Relaxed structures: amorphous Ni44Fe29Zr15P12

A learned potential made each cell by melting and quenching, and DFT then relaxed it at 0 K.

A cell of the glass, with its volume free (29 Fe, 44 Ni, 12 P and 15 Zr atoms), relaxed in r2SCAN:
100
Lattice="10.8638 0 0 0 10.8638 0 0 0 10.8638" pbc="T T T"
Fe 10.092 7.242 0.498
Ni 2.228 4.397 0.614
Fe 7.752 7.667 0.552
Fe 6.947 4.009 0.865
Fe 4.554 4.35 0.869
Zr 9.967 10.148 0.97
P 6.804 9.68 1.141
Ni 9.241 3.046 1.2
Zr 6.958 1.368 1.442
Zr 3.338 1.9 1.374
Fe 5.22 8.04 1.427
Fe 4.423 10.306 1.546
P 2.949 8.504 1.554
Fe 8.814 5.67 1.988
Ni 1.042 0.562 2.136
Fe 6.255 5.835 2.232
Zr 0.917 5.945 2.236
Fe 3.84 6.231 2.209
Ni 0.999 8.785 2.34
Ni 0.994 2.872 2.379
Ni 9.671 7.943 2.69
Fe 7.23 8.007 2.818
Ni 5.36 3.23 3.031
P 10.019 3.868 3.041
Ni 9.508 1.497 3.065
Fe 3.025 4.211 3.087
P 4.858 1.05 3.243
Fe 8.163 10.214 3.236
Fe 7.719 3.795 3.259
Fe 5.74 9.866 3.543
Ni 10.484 10.106 3.629
Ni 4.068 7.921 3.925
Zr 2.695 10.205 3.857
Ni 7.146 1.429 4.07
P 7.539 6.121 4.14
Ni 2.854 2.024 4.154
Fe 5.171 5.455 4.339
Ni 0.888 4.087 4.423
Ni 9.681 5.597 4.45
Fe 0.718 7.648 4.452
Ni 0.642 1.297 4.554
Fe 2.671 6.058 4.733
Ni 6.256 7.882 4.994
P 4.179 3.435 5.111
Zr 8.962 8.232 5.194
Ni 9.176 0.32 5.291
Ni 6.349 3.418 5.444
Ni 4.953 1.066 5.459
Zr 9.438 2.899 5.525
Fe 7.002 10.138 5.585
Fe 0.519 9.831 5.709
P 0.606 5.755 5.855
Ni 2.437 8.437 5.985
Ni 4.641 9.56 5.984
Fe 4.442 7.143 6.225
Ni 2.524 0.447 6.301
P 7.129 1.548 6.267
Zr 1.844 3.336 6.665
Ni 4.242 4.861 6.706
Zr 7.002 5.668 6.678
Ni 0.149 0.916 6.846
Ni 0.172 7.62 7.042
Fe 9.581 9.79 7.319
Fe 6.418 8.489 7.434
Ni 7.828 3.337 7.523
Ni 2.355 6.286 7.515
Ni 6.172 0.122 7.702
Zr 5.033 2.567 7.72
P 8.766 7.662 7.726
Fe 8.734 1.073 7.765
Zr 9.92 5.243 8.025
Ni 3.89 8.43 8.096
Ni 10.477 2.735 8.199
Fe 3.883 10.797 8.2
Ni 5.157 6.418 8.393
Zr 1.494 9.421 8.38
Fe 1.743 1.336 8.457
Ni 1.508 4.318 9.123
Fe 3.898 4.558 9.128
Ni 7.44 6.802 9.173
Ni 10.471 0.245 9.279
Ni 6.435 4.422 9.256
Ni 7.039 1.774 9.391
Fe 0.827 6.58 9.439
Ni 10.112 8.484 9.354
Zr 7.812 9.935 9.497
Ni 3.235 2.37 9.754
Ni 8.73 3.492 9.76
Fe 5.617 8.495 9.804
Fe 5.182 0.313 10.196
Zr 3.203 6.787 10.321
Ni 3.495 9.399 10.346
P 5.371 2.68 10.44
P 8.951 1.394 10.453
P 8.392 5.464 10.613
Ni 1.849 0.199 10.669
Zr 0.544 2.441 10.705
Ni 10.566 4.937 10.793
Ni 5.69 6.191 10.757
Ni 1.21 8.552 10.857

A cell of the glass, with its volume free (29 Fe, 44 Ni, 12 P and 15 Zr atoms), relaxed in r2SCAN:
100
Lattice="10.8752 0 0 0 10.8752 0 0 0 10.8752" pbc="T T T"
Ni 5.856 0.034 0.228
Fe 5.627 3.547 0.334
P 2.852 4.121 0.4
Ni 0.966 5.351 0.528
Ni 7.654 7.074 0.644
Fe 10.538 10.166 0.74
Ni 7.892 4.428 0.767
Zr 4.864 8.162 0.863
P 7.435 9.285 1.051
Fe 3.477 10.509 1.149
Fe 1.051 2.743 1.172
Fe 9.414 2.087 1.366
Ni 4.097 5.544 1.379
Fe 7.108 1.814 1.479
P 6.221 5.796 1.548
Ni 2.32 7.219 1.639
P 1.462 9.156 1.588
P 4.996 1.301 1.81
Fe 1.304 0.548 1.999
Zr 10.239 7.299 2.008
Ni 3.737 3.092 2.109
Ni 10.066 4.524 2.071
Ni 6.011 3.852 2.712
Fe 5.708 10.202 2.783
Zr 1.84 4.919 2.925
Ni 7.147 8.032 2.869
Zr 8.763 10.637 2.98
Ni 8.106 2.833 3.414
Zr 8.097 5.529 3.423
Ni 3.718 0.828 3.527
P 2.198 2.336 3.535
Ni 0.186 9.326 3.516
Zr 10.56 2.5 3.661
Zr 3.032 9.207 3.74
Zr 4.767 5.972 3.88
Ni 1.48 7.137 4.008
Ni 9.17 7.907 4.321
P 5.481 8.419 4.275
Ni 1.295 0.419 4.405
Zr 6.097 1.582 4.442
Ni 10.545 5.444 4.398
Ni 3.988 3.378 4.5
Ni 7.302 9.418 4.928
Ni 6.491 4.156 5.064
P 8.703 1.5 5.304
Fe 1.376 3.716 5.326
Ni 2.932 5.41 5.498
Fe 8.933 3.82 5.61
Fe 6.855 6.984 5.66
Fe 5.046 10.233 5.676
Ni 0.144 7.945 5.788
P 2.295 7.385 6.036
Zr 2.846 1.277 6.114
Fe 9.195 6.205 6.224
Ni 4.402 7.869 6.229
Ni 2.196 9.577 6.179
Zr 10.449 10.418 6.217
Ni 10.648 2.247 6.281
P 8.624 8.396 6.513
Ni 7.494 0.198 6.568
Ni 0.721 5.762 6.673
P 7.354 4.922 6.944
Zr 4.709 3.81 6.963
Ni 5.32 1.172 7.125
Fe 7.376 2.512 7.279
Ni 6.432 8.896 7.386
Fe 1.875 3.789 7.565
Ni 5.508 6.155 7.558
Ni 3.069 6.055 7.817
Zr 9.747 4.038 8.127
Ni 0.821 1.519 8.206
Fe 1.747 8.087 8.215
P 1.846 10.47 8.19
Fe 9.204 1.134 8.255
Fe 10.252 7.542 8.274
Fe 8.615 9.628 8.405
Ni 3.281 2.014 8.5
Zr 7.697 6.845 8.796
Ni 6.934 0.343 8.888
Ni 4.525 7.791 8.947
Zr 4.408 10.302 8.854
Ni 6.73 4.256 8.988
Fe 0.907 5.652 9.06
Ni 10.825 9.991 9.175
Fe 5.567 2.162 9.293
Ni 4.011 4.313 9.418
Fe 1.436 3.216 9.766
Ni 6.626 8.929 9.866
Fe 8.011 2.405 10.007
Ni 5.618 6 10.246
Fe 2.928 6.535 10.192
Ni 1.848 0.605 10.279
Fe 10.512 1.465 10.291
Fe 2.469 9.077 10.308
Ni 9.66 6.116 10.4
Fe 0.561 7.736 10.483
Ni 9.174 8.58 10.456
Fe 10.035 3.85 10.697
Ni 8.411 0.092 10.83
Fe 3.692 1.867 10.846

A cell of the glass, with its volume free (29 Fe, 44 Ni, 12 P and 15 Zr atoms), relaxed in r2SCAN:
100
Lattice="10.8657 0 0 0 10.8657 0 0 0 10.8657" pbc="T T T"
Ni 2.271 7.452 0.081
Ni 5.603 0.304 0.33
Fe 0.512 3.778 0.4
Ni 5.908 8.696 0.444
Zr 5.08 4.231 0.667
Fe -0.001 6.173 0.848
P 9.479 0.543 0.903
P 2.775 2.707 0.856
Fe 2.462 5.17 0.913
Fe 7.259 6.501 0.869
P 4.437 7.01 0.859
Fe 9.097 4.324 1.008
Ni 0.485 10.226 1.08
Ni 7.795 10.076 1.205
Ni 9.499 8.267 1.328
Zr 3.173 9.682 1.383
P 0.849 8.209 1.603
Zr 7.35 1.874 1.996
Ni 10.282 2.263 2.016
Ni 4.391 1.742 2.071
P 7.142 4.699 2.317
Ni 1.855 1.212 2.373
Fe 0.478 4.678 2.636
Ni 5.831 10.526 2.559
Ni 8.839 6.209 2.673
Ni 4.776 8.338 2.757
Fe 2.878 3.878 2.871
Fe 5.092 5.885 2.862
Zr 2.538 6.806 3.15
Zr 7.335 8.348 3.245
Zr 9.992 10.286 3.33
Ni 5.396 3.597 3.411
Ni 1.506 9.539 3.41
Ni 8.925 3.857 3.514
Ni 10.798 7.491 3.465
Fe 3.638 0.123 3.687
Fe 0.791 2.76 3.955
Fe 5.617 1.302 4.347
Ni 9.458 1.714 4.319
P 10.112 5.576 4.334
Fe 7.632 0.137 4.454
Fe 3.454 2.42 4.643
P 7.428 2.63 4.697
Fe 4.874 7.225 4.837
Ni 5.471 9.667 4.754
Zr 7.029 5.366 4.94
Ni 3.857 4.956 4.978
Fe 1.324 5.217 5.036
Fe 3.153 9.001 4.959
Ni 9.012 7.17 5.208
Zr 1.489 0.563 5.56
P 8.599 9.238 5.587
Ni 5.547 3.298 5.859
P 1.664 3.258 6.02
Ni 2.686 6.939 6.045
Zr 0.413 8.473 6.033
Ni 9.776 0.096 6.133
Ni 9.439 4.76 6.149
Ni 6.829 7.965 6.071
Fe 4.306 0.491 6.248
Ni 10.41 2.548 6.256
Ni 8.056 1.798 6.57
Fe 6.789 10.441 6.666
Fe 4.711 8.738 6.886
Fe 3.578 2.778 7.206
Ni 2.528 9.43 7.235
Ni 7.282 4.181 7.329
Zr 4.994 6.069 7.313
Ni 0.233 6.239 7.252
Fe 2.37 4.912 7.497
Fe 5.887 1.829 7.729
Zr 8.274 6.581 7.822
Ni 1.164 2.232 7.893
Ni 8.935 9.346 7.868
Ni 0.436 10.425 7.959
Fe 2.843 0.679 8.268
Ni 9.766 1.304 8.31
Ni 2.315 7.322 8.34
Ni 5.153 10.52 8.444
Ni 6.508 8.528 8.493
Zr 10.248 4.031 8.645
P 7.956 2.612 8.702
Fe 5.129 3.935 8.767
Zr 10.837 7.927 9.41
Fe 4.196 8.329 9.43
Zr 7.527 0.08 9.478
Fe 2.564 3.563 9.57
Ni 1.205 5.592 9.608
Fe 3.615 5.771 9.644
Ni 1.908 9.617 9.703
Fe 4.27 1.953 9.828
Ni 7.582 4.585 9.774
Ni 5.904 6.52 9.824
Ni 9.896 10.209 9.979
P 3.813 10.611 10.07
Zr 0.963 1.269 10.308
P 9.047 6.126 10.338
Fe 8.051 8.29 10.278
Ni 6.558 2.405 10.373
Ni 9.167 2.328 10.565

A cell of the glass, with its volume free (29 Fe, 44 Ni, 12 P and 15 Zr atoms), relaxed in r2SCAN:
100
Lattice="10.8536 0 0 0 10.8536 0 0 0 10.8536" pbc="T T T"
P 4.592 2.645 0.222
Zr 2.298 9.865 0.175
Fe 8.133 8.346 0.345
P 6.891 10.338 0.256
Ni 3.005 7.237 0.515
Ni 10.578 8.48 0.651
Fe 9.04 10.541 0.942
Fe 8.565 4.053 1.04
Zr 0.855 5.745 1.17
Fe 5.013 0.223 1.265
Fe 7.261 1.518 1.317
Fe 9.683 1.926 1.582
P 4.763 6.332 1.606
Ni 2.863 1.2 1.715
Ni 6.336 4.632 1.725
Ni 1.078 2.874 1.847
Ni 0.396 10.792 1.772
P 9.153 7.047 1.959
Ni 6.771 7.123 2.126
Ni 1.482 8.431 2.234
Zr 3.343 4.079 2.278
Ni 5.326 2.53 2.358
Fe 6.999 9.528 2.482
Zr 4.248 8.771 2.603
P 10.179 3.911 2.735
Ni 2.806 6.512 2.93
Ni 9.758 9.042 2.861
Fe 8.634 0.384 3.27
Fe 7.71 3.021 3.309
Ni 8.376 5.459 3.273
Ni 6.252 0.714 3.644
P 4.03 1.342 3.735
Fe 10.509 1.696 3.842
Ni 1.195 4.485 3.791
Ni 1.954 2.044 3.921
Zr 1.888 10.385 3.913
Zr 5.63 5.513 4.041
Zr 0.206 6.943 4.093
Fe 7.98 7.707 4.259
Ni 5.657 8.088 4.633
Fe 5.768 2.774 4.83
Ni 9.658 4.035 4.794
Ni 3.466 3.487 4.908
Ni 3.157 8.143 4.922
Ni 4.487 10.326 4.858
Ni 7.174 9.883 4.994
Ni 2.826 5.67 5.148
Zr 9.775 9.702 5.406
Zr 8.506 1.763 5.749
Ni 9.009 6.198 5.731
Fe 7.422 4.339 5.766
P 1.236 8.627 5.877
Ni 0.758 0.439 6.055
Ni 0.564 5.404 6.109
P 4.45 6.789 6.113
Zr 0.781 2.937 6.19
Ni 6.061 0.746 6.253
Fe 4.937 4.553 6.518
Ni 6.664 6.55 6.492
Zr 3.615 1.566 6.693
Ni 2.819 9.899 6.709
Ni 8.187 8.317 6.917
Ni 9.463 4.112 7.126
Ni 10.595 7.443 7.059
P 6.05 2.747 7.192
Fe 2.258 6.955 7.238
Zr 5.42 9.038 7.188
P 7.713 10.478 7.152
Ni 2.661 4.489 7.281
Fe 9.719 0.389 7.944
Ni 8.776 6.189 8.105
Fe 0.831 9.314 8.079
Ni 7.961 2.591 8.161
Ni 4.77 6.419 8.287
Fe 1.411 0.689 8.383
Fe 6.699 4.887 8.374
P 1.969 2.889 8.646
Ni 10.521 2.509 8.667
Zr 0.37 5.195 8.744
P 3.678 10.403 8.693
Fe 4.396 3.565 8.792
Ni 7.004 7.444 8.866
Ni 3.225 8.296 9.018
Fe 9.553 8.212 9.108
Zr 5.898 0.981 9.206
Ni 7.829 9.841 9.207
Ni 2.749 5.877 9.434
Ni 8.794 4.263 9.532
Fe 1.038 7.613 9.777
Fe 3.209 1.385 9.905
Fe 10.538 10.303 9.946
Fe 8.83 1.734 10.194
Fe 6.707 3.378 10.398
Fe 4.811 5.161 10.49
Zr 5.374 8.281 10.543
Ni 9.612 6.293 10.637
Fe 0.863 1.524 10.727
Ni 2.414 3.728 10.679
Fe 7.21 5.941 10.693
Ni 10.665 3.673 10.852
